Relaxed structures: Cmcm Pd3S(001) on Fd-3m LaMg2(100)

6 cells of Pd3S(001) on 3 of LaMg2(100), with [110] along [001]; the film is strained by +1.4% and −4.2% in the plane and +2.9% along its normal. The learned potential PET-MAD placed the film on the substrate, for up to three pairs of terminations. DFT then relaxed up to 6 Å on each side of the interface, with the rest of the substrate held and the rest of the film rigid, and the same atoms of each slab alone.

The interface (18 La, 36 Mg, 72 Pd and 24 S atoms), relaxed in r2SCAN+rVV10:
150
Lattice="6.1934 6.1934 0 -12.3869 6.1934 0 0 0 38.4" pbc="T T F"
Mg -7.422 6.186 6.913
Mg -1.229 6.186 6.913
Mg 4.965 6.186 6.913
La -6.173 3.088 7.926
La 0.02 3.088 7.926
La -6.173 9.282 7.926
Mg -3.083 1.541 8.835
Mg -9.276 4.647 8.835
Mg -3.083 4.647 8.835
Mg 3.111 4.647 8.835
Mg -9.276 7.735 8.835
Mg -3.083 7.735 8.835
La -6.224 6.196 9.897
La -0.03 6.196 9.897
La 6.163 6.196 9.897
Mg -4.635 3.096 11.031
Mg -1.548 3.097 11.037
Mg 1.558 3.096 11.031
Mg -7.742 9.291 11.037
Mg -4.635 9.29 11.031
Mg -1.548 9.291 11.037
La -9.296 6.192 12.151
La -3.102 6.192 12.151
La 3.091 6.192 12.151
Mg 0 1.548 13.185
Mg -6.193 4.645 13.185
Mg 0 4.645 13.185
Mg -6.193 7.742 13.185
Mg 0 7.742 13.185
Mg -6.193 10.838 13.185
La -3.085 3.027 14.231
La -3.096 9.288 14.298
La -9.244 9.259 14.391
Mg -4.702 6.217 15.325
Mg 1.506 6.12 15.399
Mg -10.875 6.222 15.378
Mg -7.753 6.213 15.421
Mg -1.587 6.169 15.394
Mg 4.614 6.128 15.511
La -0.049 3.137 16.425
La -0.154 9.225 16.423
La -6.182 9.29 16.51
Mg -3.275 4.552 17.308
Mg 2.911 7.71 17.467
Mg -3.141 10.808 17.455
Mg -9.296 7.766 17.656
Mg -3.174 7.528 17.762
Mg 3.033 4.585 18.275
Pd -5.036 3.188 18.864
Pd 0.619 3.261 19.009
La -6.27 6.186 19.022
La -12.165 6.333 19.035
Pd -4.714 9.324 18.981
Mg -2.043 3.217 19.54
La -0.008 6.32 19.484
Pd -3.581 5.534 19.687
Pd -9.188 5.86 19.702
Mg -1.679 9.452 19.722
Pd 3.518 6.795 19.803
Pd -9.555 8.562 20.087
Mg -6.999 9.408 20.253
Pd 1.99 4.852 20.961
Pd -5.073 7.709 21.436
S 2.075 7.894 21.373
Pd -0.569 2.273 21.526
Pd -5.786 3.372 21.525
Pd -4.768 10.531 21.505
S -0.93 4.679 21.61
S -3.064 8.742 21.625
Pd 5.031 5.447 21.739
S -11.486 6.649 21.672
S -6.225 5.699 21.768
Pd -3.023 3.702 21.899
Pd -2.435 6.468 21.888
Pd -7.807 7.412 21.854
Pd -8.239 4.644 21.989
S -8.699 9.667 22.111
Pd 0.391 6.789 22.395
Pd 3.565 7.365 23.115
Pd 0.572 4.198 23.286
Pd -4.626 5.424 23.343
Pd -9.888 6.428 23.307
Pd -6.666 9.472 23.321
Pd -1.506 8.541 23.396
S -1.097 0.923 24.844
Pd -4.154 2.962 24.83
Pd -1.466 3.273 24.89
Pd -6.595 4.342 24.939
Pd 4.083 5.05 24.936
S -8.279 6.095 24.922
Pd -1.056 6.075 24.859
Pd 1.666 6.356 24.912
Pd -3.507 7.428 24.942
Pd -8.699 8.452 24.931
Pd -5.604 11.532 24.925
Pd 0.962 1.921 24.964
S 2.069 3.974 24.991
S -3.077 5.029 24.976
Pd -6.242 7.131 24.957
S 0.036 8.133 25.005
S -5.12 9.166 24.956
Pd -3.13 10.23 24.958
Pd 0.472 4.365 26.552
Pd -4.689 5.397 26.552
Pd -9.85 6.43 26.552
Pd 3.569 7.462 26.552
Pd -1.592 8.494 26.552
Pd -6.753 9.527 26.552
Pd -0.66 2.314 28.209
Pd 2.047 2.631 28.181
Pd -5.821 3.346 28.209
Pd -3.114 3.663 28.181
Pd -8.275 4.696 28.181
S -1.114 4.702 28.16
Pd 2.437 5.411 28.209
S -6.275 5.735 28.16
Pd 5.144 5.728 28.181
Pd -2.724 6.443 28.209
S -11.436 6.767 28.16
Pd -0.017 6.76 28.181
Pd -7.886 7.475 28.209
Pd -5.178 7.792 28.181
S 1.983 7.799 28.16
S -3.178 8.831 28.16
S -8.339 9.864 28.16
Pd -4.789 10.572 28.209
Pd 0.426 4.388 29.817
Pd -4.735 5.42 29.817
Pd -9.896 6.453 29.817
Pd 3.523 7.485 29.817
Pd -1.639 8.517 29.817
Pd -6.8 9.549 29.817
Pd 0.816 2.004 31.201
Pd -4.345 3.036 31.201
Pd 3.912 5.1 31.201
Pd -1.249 6.133 31.201
Pd -6.41 7.165 31.201
Pd -3.313 10.262 31.201
Pd -1.629 3.357 31.338
Pd -6.79 4.389 31.338
Pd 1.467 6.453 31.338
Pd -3.694 7.486 31.338
Pd -8.855 8.518 31.338
Pd -5.758 11.615 31.338
S -1.166 0.96 31.545
S 1.931 4.056 31.545
S -3.231 5.088 31.545
S -8.392 6.121 31.545
S -0.134 8.185 31.545
S -5.295 9.217 31.545

The strained slab of Cmcm Pd3S(001) alone (72 Pd and 24 S atoms), relaxed in r2SCAN+rVV10:
96
Lattice="6.1934 6.1934 0 -12.3869 6.1934 0 0 0 25.6" pbc="T T F"
S -7.141 5.832 7.21
Pd 0.113 7.65 7.2
Pd -9.422 5.638 7.52
Pd 1.067 5.113 7.577
Pd -5.008 5.31 7.647
Pd 3.524 6.247 7.66
Pd -1.439 9.775 7.666
Pd -7.764 7.88 8.141
S -11.16 6.96 8.16
S 2.097 7.877 8.321
S -8.09 10.162 8.254
Pd -0.621 2.139 8.394
S -0.912 4.447 8.364
S -3.164 8.476 8.381
Pd 2.159 2.807 8.462
Pd -2.147 6.391 8.518
Pd -3.009 3.686 8.581
Pd -5.173 7.628 8.935
Pd -6.495 11.768 9.069
Pd -5.519 3.237 9.386
Pd -4.16 10.197 9.501
Pd -7.114 5.641 9.579
Pd 0.588 6.755 9.723
Pd 2.983 4.929 9.903
Pd -9.86 6.655 10.124
Pd -2.606 1.387 10.201
Pd 0.335 4.082 10.25
Pd -4.355 5.482 10.315
Pd -1.76 8.532 10.282
Pd -6.821 9.391 10.281
S -8.335 6.131 11.786
Pd -5.596 11.556 11.777
S -1.089 0.916 11.878
Pd -4.214 2.961 11.931
S 2.017 3.98 11.911
Pd -6.624 4.326 11.91
Pd -1.087 6.059 11.909
Pd -6.269 7.111 11.878
S -0.066 8.125 11.886
S -5.187 9.204 11.923
Pd 0.944 1.905 12.023
S -3.066 4.999 12.045
Pd -8.735 8.482 11.991
Pd -1.509 3.27 12.055
Pd 1.662 6.356 12.125
Pd -3.564 7.454 12.053
Pd -3.14 10.262 12.1
Pd 4.114 5.055 12.31
Pd 0.482 4.348 13.59
Pd -4.679 5.38 13.59
Pd -9.841 6.412 13.59
Pd 3.579 7.444 13.59
Pd -1.583 8.476 13.59
Pd -6.744 9.509 13.59
Pd -0.65 2.296 15.246
Pd 2.057 2.614 15.219
Pd -5.812 3.329 15.246
Pd -3.104 3.646 15.219
Pd -8.265 4.678 15.219
S -1.104 4.685 15.198
Pd 2.446 5.393 15.246
S -6.266 5.717 15.198
Pd 5.154 5.71 15.219
Pd -2.715 6.425 15.246
S -11.427 6.749 15.198
Pd -0.008 6.742 15.219
Pd -7.876 7.458 15.246
Pd -5.169 7.775 15.219
S 1.992 7.781 15.198
S -3.169 8.814 15.198
S -8.33 9.846 15.198
Pd -4.779 10.554 15.246
Pd 0.435 4.37 16.854
Pd -4.726 5.403 16.854
Pd -9.887 6.435 16.854
Pd 3.532 7.467 16.854
Pd -1.629 8.499 16.854
Pd -6.79 9.532 16.854
Pd 0.825 1.986 18.239
Pd -4.336 3.018 18.239
Pd 3.922 5.083 18.239
Pd -1.239 6.115 18.239
Pd -6.401 7.147 18.239
Pd -3.304 10.244 18.239
Pd -1.62 3.339 18.375
Pd -6.781 4.371 18.375
Pd 1.477 6.436 18.375
Pd -3.684 7.468 18.375
Pd -8.845 8.5 18.375
Pd -5.749 11.597 18.375
S -1.157 0.942 18.582
S 1.94 4.039 18.582
S -3.221 5.071 18.582
S -8.382 6.103 18.582
S -0.124 8.168 18.582
S -5.286 9.2 18.582

The interface (18 La, 36 Mg, 72 Pd and 24 S atoms), relaxed in r2SCAN+rVV10:
150
Lattice="6.1934 6.1934 0 -12.3869 6.1934 0 0 0 38.4" pbc="T T F"
Mg -10.855 6.196 7.183
Mg -7.731 6.193 7.184
Mg -4.662 6.196 7.183
Mg -1.537 6.193 7.184
Mg 1.531 6.196 7.183
Mg 4.656 6.193 7.184
La -0.009 3.093 8.226
La -6.202 9.287 8.226
La -0.009 9.287 8.226
Mg -3.097 1.57 9.234
Mg -3.101 4.625 9.232
Mg 3.092 4.624 9.232
Mg -9.291 7.764 9.234
Mg -3.097 7.764 9.234
Mg -3.101 10.818 9.232
La -0.006 0.003 10.203
La -6.199 6.197 10.203
La -0.006 6.197 10.203
Mg -4.644 3.096 11.406
Mg -1.548 3.099 11.402
Mg 1.549 3.096 11.406
Mg -7.742 9.293 11.402
Mg -4.644 9.29 11.406
Mg -1.548 9.293 11.402
La -9.29 6.193 12.466
La -3.097 6.193 12.466
La 3.097 6.193 12.466
Mg 0 1.548 13.561
Mg -6.193 4.645 13.561
Mg 0 4.645 13.561
Mg -6.193 7.742 13.561
Mg 0 7.742 13.561
Mg -6.193 10.838 13.561
La -3.116 3.093 14.633
La 3.048 3.107 14.597
La -3.083 9.233 14.749
Mg -10.894 6.112 15.632
Mg 4.536 6.111 15.666
Mg -4.649 6.167 15.673
Mg -1.598 6.196 15.749
Mg 1.498 6.295 15.766
Mg -7.807 6.165 16.054
La -0.161 2.915 16.782
La -6.333 3.172 16.916
La -6.509 9.265 17.074
Mg -3.11 4.371 17.763
Mg 2.859 4.622 17.792
Mg -9.64 7.765 17.807
Mg -3.59 10.868 18.098
Mg 2.639 7.777 18.949
Mg -2.697 8.232 18.96
La -0.121 5.906 19.052
Pd -8.036 6.233 19.096
La -5.425 6.267 19.146
Pd 1.22 3.125 19.195
S -7.499 10.783 19.24
Pd -1.468 3.166 19.357
Pd -5.212 9.408 19.54
Pd 0.099 8.995 19.638
Pd -2.776 5.725 19.956
Pd -8.549 8.816 20.029
Pd 2.831 5.229 20.374
Pd -3.379 10.976 20.983
S -9.723 7.134 21.19
S -2.525 2.155 21.347
S -1.635 9.199 21.343
Pd -4.22 3.924 21.425
La -6.291 12.244 21.352
Pd -6.857 5.064 21.543
Pd -6.413 7.917 21.493
Pd -3.639 8.089 21.46
S 0.652 5.181 21.622
Pd 1.619 7.362 21.565
Pd -1.07 6.95 21.749
Pd 1.283 2.816 21.845
Pd -1.397 4.183 21.91
S -4.874 6.159 21.938
Pd -7.871 10.076 22.344
Pd -5.175 9.911 22.94
Pd -8.325 6.893 23.006
Pd 0.002 9.064 23.135
Pd -1.072 1.79 23.168
Pd 2.174 5.047 23.27
Pd -3.088 5.911 23.31
Pd -6.747 11.755 24.524
Pd -9.845 8.662 24.586
Pd 0.126 3.849 24.737
Pd -10.257 5.872 24.706
S -6.783 6.634 24.743
S -3.657 9.738 24.681
S 0.519 1.437 24.787
S -4.63 2.548 24.776
Pd -2.615 3.573 24.837
Pd -7.825 4.567 24.795
Pd -5.128 4.889 24.823
Pd 0.485 6.699 24.819
Pd -1.992 8.017 24.761
Pd -7.132 8.974 24.791
S 3.671 4.522 24.864
S -1.477 5.601 24.881
Pd 3.202 6.988 24.851
Pd -4.718 7.684 24.852
Pd -1.074 1.832 26.4
Pd 2.023 4.929 26.4
Pd -3.139 5.961 26.4
Pd -8.3 6.993 26.4
Pd -0.042 9.058 26.4
Pd -5.203 10.09 26.4
S -2.66 2.169 28.008
Pd -1.564 4.227 28.029
Pd -6.725 5.259 28.029
S 0.436 5.266 28.008
Pd -11.886 6.292 28.029
S -4.725 6.298 28.008
S -9.886 7.33 28.008
Pd 1.533 7.324 28.029
Pd -3.628 8.356 28.029
Pd -8.789 9.388 28.029
S -1.628 9.395 28.008
S -6.789 10.427 28.008
Pd 0.89 2.878 28.056
Pd -4.271 3.91 28.056
Pd -9.432 4.942 28.056
Pd 3.987 5.974 28.056
Pd -1.174 7.007 28.056
Pd -6.335 8.039 28.056
Pd -1.121 1.855 29.664
Pd 1.976 4.952 29.664
Pd -3.185 5.984 29.664
Pd -8.346 7.016 29.664
Pd -0.089 9.081 29.664
Pd -5.25 10.113 29.664
Pd 2.366 2.567 31.049
Pd -2.795 3.6 31.049
Pd -7.956 4.632 31.049
Pd 5.463 5.664 31.049
Pd 0.301 6.696 31.049
Pd -4.86 7.729 31.049
Pd -0.079 3.92 31.185
Pd -5.24 4.952 31.185
Pd -10.401 5.985 31.185
Pd 3.018 7.017 31.185
Pd -2.143 8.049 31.185
Pd -7.305 9.081 31.185
S 0.384 1.523 31.392
S -4.777 2.555 31.392
S 3.481 4.62 31.392
S -1.68 5.652 31.392
S -6.842 6.684 31.392
S -3.745 9.781 31.392

The interface (18 La, 36 Mg, 72 Pd and 24 S atoms), relaxed in r2SCAN+rVV10:
150
Lattice="6.1934 6.1934 0 -12.3869 6.1934 0 0 0 38.4" pbc="T T F"
La -3.092 3.091 6.956
La -9.285 9.284 6.956
La -3.092 9.284 6.956
Mg -10.858 6.189 7.725
Mg -7.729 6.191 7.721
Mg -4.664 6.189 7.725
Mg -1.536 6.191 7.721
Mg 1.529 6.189 7.725
Mg 4.658 6.191 7.721
La 0 3.091 8.772
La -6.194 9.284 8.772
La 0 9.284 8.772
Mg -3.092 1.547 9.921
Mg -9.288 4.644 9.919
Mg -3.095 4.644 9.919
Mg 3.099 4.644 9.919
Mg -9.286 7.74 9.921
Mg -3.092 7.74 9.921
La -0.003 0.003 11
La -6.196 6.196 11
La -0.003 6.196 11
Mg -4.645 3.097 12.07
Mg -1.548 3.097 12.07
Mg 1.548 3.097 12.07
Mg -7.742 9.29 12.07
Mg -4.645 9.29 12.07
Mg -1.548 9.29 12.07
La -9.29 6.193 13.165
La -3.097 6.193 13.165
La 3.097 6.193 13.165
Mg -6.154 4.629 14.22
Mg -6.131 7.797 14.219
Mg -0.042 4.6 14.32
Mg 0.014 7.715 14.292
Mg -6.182 10.855 14.31
Mg -0.044 1.542 14.358
La -9.278 9.257 15.136
La -3.077 9.349 15.148
La -3.164 2.961 15.339
Mg -7.652 6.323 16.247
Mg -1.73 6.292 16.299
Mg -4.654 6.228 16.404
Mg 1.476 6.067 16.58
Mg 4.613 6.081 16.573
Mg -10.788 6.319 16.551
La -5.92 3.147 17.625
La -0.482 3.018 18.013
La -5.789 9.394 18.085
Mg 2.998 4.124 18.259
Mg -8.845 4.627 18.28
Pd -6.292 6.09 18.481
S -1.127 5.828 18.636
Mg -8.768 7.561 18.803
Mg -3.617 5.198 19.09
Mg 2.797 7.393 19.094
Pd 4.998 5.756 19.166
Pd -11.006 6.079 19.154
Mg -2.339 8.062 19.237
Pd 0.937 5.347 19.543
Pd 1.522 2.601 20.042
S -5.057 3.521 20.236
S -6.539 7.835 20.164
S -0.85 1.728 20.374
Pd -7.266 4.284 20.403
S 3.024 5.211 20.521
Pd -8.072 9.506 20.533
Pd -3.98 9.926 20.472
S -9.14 5.771 20.56
Pd -4.324 7.349 20.605
Pd 0.08 7.753 20.57
Pd -2.911 3.012 20.895
Pd -1.92 5.852 21.007
Pd -0.445 3.544 21.777
Pd -6.104 10.86 21.763
Pd -4.94 5.164 21.888
Pd 2.215 6.712 21.996
Pd -9.295 7.541 21.982
Pd -2.12 8.522 21.956
S -1.22 4.951 23.402
S -5.397 6.938 23.395
Pd -7.141 8.705 23.429
Pd -4.439 9.037 23.381
Pd -1.906 1.525 23.468
Pd 3.964 4.983 23.49
Pd -7.472 5.954 23.503
S 5.981 6.062 23.529
Pd -3.041 6.569 23.516
Pd -0.267 6.982 23.475
Pd 0.834 1.875 23.64
S 2.896 2.971 23.564
Pd -6.208 3.507 23.576
Pd 1.19 4.6 23.619
Pd -10.28 5.572 23.591
S -2.386 10.153 23.567
Pd -3.265 3.881 23.659
S 1.738 8.156 23.664
Pd -0.907 3.424 25.157
Pd -5.036 5.488 25.157
Pd 2.19 6.521 25.157
Pd -9.165 7.553 25.157
Pd -1.939 8.585 25.157
Pd -6.068 10.65 25.157
S -0.564 1.837 26.77
Pd -2.955 2.296 26.788
Pd 1.486 2.942 26.781
S -4.692 3.901 26.77
Pd -7.084 4.36 26.788
S 2.533 4.934 26.77
Pd -2.643 5.006 26.781
Pd 0.142 5.393 26.788
S -8.821 5.966 26.77
Pd 4.582 6.038 26.781
Pd -11.213 6.425 26.788
S -1.596 6.998 26.77
Pd -6.772 7.071 26.781
Pd -3.987 7.457 26.788
Pd 0.453 8.103 26.781
S -5.725 9.063 26.77
Pd -8.116 9.522 26.788
Pd -3.675 10.167 26.781
Pd -0.901 3.41 28.402
Pd -5.03 5.474 28.402
Pd 2.196 6.506 28.402
Pd -9.159 7.539 28.402
Pd -1.933 8.571 28.402
Pd -6.062 10.635 28.402
Pd -1.925 1.377 29.967
Pd 0.859 1.768 29.97
Pd -6.054 3.441 29.967
Pd -3.27 3.833 29.97
Pd 1.172 4.473 29.967
Pd 3.956 4.865 29.97
Pd -10.183 5.506 29.967
Pd -7.399 5.897 29.97
Pd -2.957 6.538 29.967
Pd -0.173 6.929 29.97
Pd -7.086 8.602 29.967
Pd -4.302 8.994 29.97
S 2.894 2.897 30.091
S -1.235 4.962 30.091
S 5.991 5.994 30.091
S -5.364 7.026 30.091
S 1.862 8.058 30.091
S -2.267 10.123 30.091
Pd -0.848 3.315 31.525
Pd -4.977 5.38 31.525
Pd 2.249 6.412 31.525
Pd -9.106 7.444 31.525
Pd -1.88 8.476 31.525
Pd -6.009 10.541 31.525

The strained slab of Cmcm Pd3S(001) alone (72 Pd and 24 S atoms), relaxed in r2SCAN+rVV10:
96
Lattice="6.1934 6.1934 0 -12.3869 6.1934 0 0 0 25.6" pbc="T T F"
S -0.619 2.096 7.066
S -4.747 4.161 7.066
S 2.478 5.193 7.066
S -8.876 6.225 7.066
S -1.651 7.257 7.066
S -5.78 9.322 7.066
Pd -3.023 2.57 7.436
Pd -7.152 4.634 7.437
Pd 0.074 5.666 7.436
Pd -11.281 6.698 7.437
Pd -4.055 7.731 7.437
Pd -8.184 9.795 7.436
Pd 1.433 3.213 7.551
Pd -2.696 5.278 7.551
Pd 4.529 6.31 7.551
Pd -6.825 7.343 7.552
Pd 0.401 8.375 7.551
Pd -3.728 10.44 7.553
Pd -0.96 3.562 8.874
Pd -5.088 5.627 8.874
Pd 2.137 6.659 8.874
Pd -9.217 7.691 8.874
Pd -1.991 8.723 8.874
Pd -6.121 10.788 8.874
Pd -2.011 1.539 10.428
Pd 0.777 1.919 10.435
Pd -6.14 3.604 10.428
Pd -3.352 3.983 10.435
Pd 1.086 4.636 10.428
Pd 3.874 5.016 10.436
Pd -10.269 5.668 10.428
Pd -7.481 6.048 10.435
Pd -3.043 6.7 10.428
Pd -0.255 7.08 10.435
Pd -7.172 8.765 10.428
Pd -4.384 9.145 10.435
S 2.827 3.007 10.554
S -1.302 5.072 10.553
S 5.924 6.104 10.554
S -5.431 7.136 10.553
S 1.795 8.168 10.553
S -2.334 10.233 10.554
Pd -0.934 3.451 12.116
Pd -5.063 5.515 12.116
Pd 2.163 6.548 12.116
Pd -9.192 7.58 12.116
Pd -1.966 8.612 12.116
Pd -6.095 10.677 12.116
S -0.59 1.864 13.729
Pd -2.982 2.323 13.747
Pd 1.459 2.969 13.74
S -4.72 3.928 13.729
Pd -7.111 4.387 13.747
Pd -2.67 5.033 13.74
S 2.506 4.961 13.729
Pd 0.115 5.42 13.747
S -8.848 5.993 13.729
Pd 4.555 6.065 13.74
Pd -11.24 6.452 13.747
S -1.623 7.025 13.729
Pd -6.799 7.098 13.74
Pd -4.014 7.484 13.747
Pd 0.426 8.13 13.74
S -5.752 9.09 13.729
Pd -8.143 9.549 13.747
Pd -3.702 10.194 13.74
Pd -0.928 3.437 15.361
Pd -5.057 5.501 15.361
Pd 2.169 6.533 15.361
Pd -9.186 7.566 15.361
Pd -1.96 8.598 15.361
Pd -6.089 10.662 15.361
Pd -1.952 1.404 16.926
Pd 0.832 1.795 16.928
Pd -6.081 3.468 16.926
Pd -3.297 3.86 16.928
Pd 1.145 4.5 16.926
Pd 3.929 4.892 16.928
Pd -10.21 5.533 16.926
Pd -7.426 5.924 16.928
Pd -2.984 6.565 16.926
Pd -0.2 6.956 16.928
Pd -7.113 8.629 16.926
Pd -4.329 9.021 16.928
S 2.867 2.924 17.05
S -1.262 4.989 17.05
S 5.964 6.021 17.05
S -5.391 7.053 17.05
S 1.835 8.085 17.05
S -2.294 10.15 17.05
Pd -0.875 3.342 18.483
Pd -5.004 5.407 18.483
Pd 2.222 6.439 18.483
Pd -9.133 7.471 18.483
Pd -1.907 8.503 18.483
Pd -6.036 10.568 18.483
